Relaxed crystal structures

Mg3InGaO6 (R3m), relaxed in r2SCAN:
{"group": "R3m", "cell": {"a": 3.319, "c": 40.596}, "sites": [["Mg", "3a", 0, 0, 0], ["Mg", "3a", 0, 0, 0.1208], ["Mg", "3a", 0, 0, 0.5169], ["In", "3a", 0, 0, 0.2584], ["Ga", "3a", 0, 0, 0.3941], ["O", "3a", 0, 0, 0.0612], ["O", "3a", 0, 0, 0.1692], ["O", "3a", 0, 0, 0.3467], ["O", "3a", 0, 0, 0.4418], ["O", "3a", 0, 0, 0.5654], ["O", "3a", 0, 0, 0.9519]]}

KNaMg3O4 (Cm), relaxed in r2SCAN:
{"group": "Cm", "cell": {"a": 11.821, "b": 3.428, "c": 8.331, "beta": 133.85}, "sites": [["K", "2a", 0, 0, 0], ["Na", "2a", 0.3684, 0, 0.5521], ["Mg", "2a", 0.1913, 0, 0.8362], ["Mg", "2a", 0.6267, 0, 0.4386], ["Mg", "2a", 0.8079, 0, 0.1886], ["O", "2a", 0.1974, 0, 0.6106], ["O", "2a", 0.3933, 0, 0.1791], ["O", "2a", 0.622, 0, 0.8596], ["O", "2a", 0.7294, 0, 0.3274]]}

KNaMg3O4 (P-1), relaxed in r2SCAN:
{"group": "P-1", "cell": {"a": 6.159, "b": 6.975, "c": 8.353, "alpha": 90.52, "beta": 132.47, "gamma": 72.86}, "sites": [["K", "1f", 0.5, 0, 0.5], ["K", "1h", 0.5, 0.5, 0.5], ["Na", "2i", 0.2344, 0.823, 0.047], ["Mg", "2i", 0.2228, 0.3169, 0.0492], ["Mg", "2i", 0.8757, 0.8998, 0.326], ["Mg", "2i", 0.8754, 0.4138, 0.3181], ["O", "2i", 0.9578, 0.8598, 0.1446], ["O", "2i", -0.0186, 0.3996, 0.1428], ["O", "2i", 0.74, 0.6933, 0.355], ["O", "2i", 0.7054, 0.199, 0.3202]]}

LiMg6GaO8 (P4/mmm), relaxed in r2SCAN:
{"group": "P4/mmm", "cell": {"a": 4.183, "c": 8.406}, "sites": [["Li", "1a", 0, 0, 0], ["Mg", "1c", 0.5, 0.5, 0], ["Mg", "1d", 0.5, 0.5, 0.5], ["Mg", "4i", 0, 0.5, 0.2384], ["Ga", "1b", 0, 0, 0.5], ["O", "2e", 0, 0.5, 0.5], ["O", "2f", 0, 0.5, 0], ["O", "2g", 0, 0, 0.2739], ["O", "2h", 0.5, 0.5, 0.2532]]}

LiMg6GaO8 (Fm-3m), relaxed in r2SCAN:
{"group": "Fm-3m", "cell": {"a": 8.375}, "sites": [["Ga", "4a", 0, 0, 0], ["Li", "4b", 0.5, 0.5, 0.5], ["Mg", "24d", 0, 0.25, 0.25], ["O", "8c", 0.25, 0.25, 0.25], ["O", "24e", 0.2404, 0, 0]]}

LiMg6ScO8 (P4/mmm), relaxed in r2SCAN:
{"group": "P4/mmm", "cell": {"a": 4.202, "c": 8.53}, "sites": [["Li", "1a", 0, 0, 0], ["Mg", "1b", 0, 0, 0.5], ["Mg", "1d", 0.5, 0.5, 0.5], ["Mg", "4i", 0, 0.5, 0.252], ["Sc", "1c", 0.5, 0.5, 0], ["O", "2e", 0, 0.5, 0.5], ["O", "2f", 0, 0.5, 0], ["O", "2g", 0, 0, 0.2583], ["O", "2h", 0.5, 0.5, 0.2488]]}

LiMg6ScO8 (Fm-3m), relaxed in r2SCAN:
{"group": "Fm-3m", "cell": {"a": 8.47}, "sites": [["Sc", "4a", 0, 0, 0], ["Li", "4b", 0.5, 0.5, 0.5], ["Mg", "24d", 0, 0.25, 0.25], ["O", "8c", 0.25, 0.25, 0.25], ["O", "24e", 0.246, 0, 0]]}

LiMg6InO8 (Fm-3m), relaxed in r2SCAN:
{"group": "Fm-3m", "cell": {"a": 8.523}, "sites": [["In", "4a", 0, 0, 0], ["Li", "4b", 0.5, 0.5, 0.5], ["Mg", "24d", 0, 0.25, 0.25], ["O", "8c", 0.25, 0.25, 0.25], ["O", "24e", 0.2509, 0, 0]]}

LiMg6InO8 (P4/mmm), relaxed in r2SCAN:
{"group": "P4/mmm", "cell": {"a": 4.236, "c": 8.578}, "sites": [["Li", "1a", 0, 0, 0], ["Mg", "1b", 0, 0, 0.5], ["Mg", "1d", 0.5, 0.5, 0.5], ["Mg", "4i", 0, 0.5, 0.254], ["In", "1c", 0.5, 0.5, 0], ["O", "2e", 0, 0.5, 0.5], ["O", "2f", 0, 0.5, 0], ["O", "2g", 0, 0, 0.2585], ["O", "2h", 0.5, 0.5, 0.255]]}

LiMg14AlO16 (Pmmm), relaxed in r2SCAN:
{"group": "Pmmm", "cell": {"a": 4.175, "b": 8.357, "c": 8.393}, "sites": [["Li", "1a", 0, 0, 0], ["Mg", "1e", 0, 0.5, 0], ["Mg", "1g", 0, 0.5, 0.5], ["Mg", "2o", 0.5, 0.2443, 0], ["Mg", "2p", 0.5, 0.2497, 0.5], ["Mg", "2s", 0.5, 0, 0.2425], ["Mg", "2t", 0.5, 0.5, 0.2477], ["Mg", "4u", 0, 0.2476, 0.2445], ["Al", "1c", 0, 0, 0.5], ["O", "1b", 0.5, 0, 0], ["O", "1d", 0.5, 0, 0.5], ["O", "1f", 0.5, 0.5, 0], ["O", "1h", 0.5, 0.5, 0.5], ["O", "2m", 0, 0.2538, 0], ["O", "2n", 0, 0.2351, 0.5], ["O", "2q", 0, 0, 0.2774], ["O", "2r", 0, 0.5, 0.2549], ["O", "4v", 0.5, 0.2493, 0.2516]]}

LiMg14AlO16 (P4/mmm), relaxed in r2SCAN:
{"group": "P4/mmm", "cell": {"a": 5.923, "c": 8.344}, "sites": [["Al", "1a", 0, 0, 0], ["Li", "1c", 0.5, 0.5, 0], ["Mg", "2f", 0, 0.5, 0], ["Mg", "8r", 0.2528, 0.2528, 0.2474], ["Mg", "1b", 0, 0, 0.5], ["Mg", "1d", 0.5, 0.5, 0.5], ["Mg", "2e", 0, 0.5, 0.5], ["O", "4j", 0.2308, 0.2308, 0], ["O", "2g", 0, 0, 0.2389], ["O", "2h", 0.5, 0.5, 0.2505], ["O", "4i", 0, 0.5, 0.2492], ["O", "4k", 0.2481, 0.2481, 0.5]]}
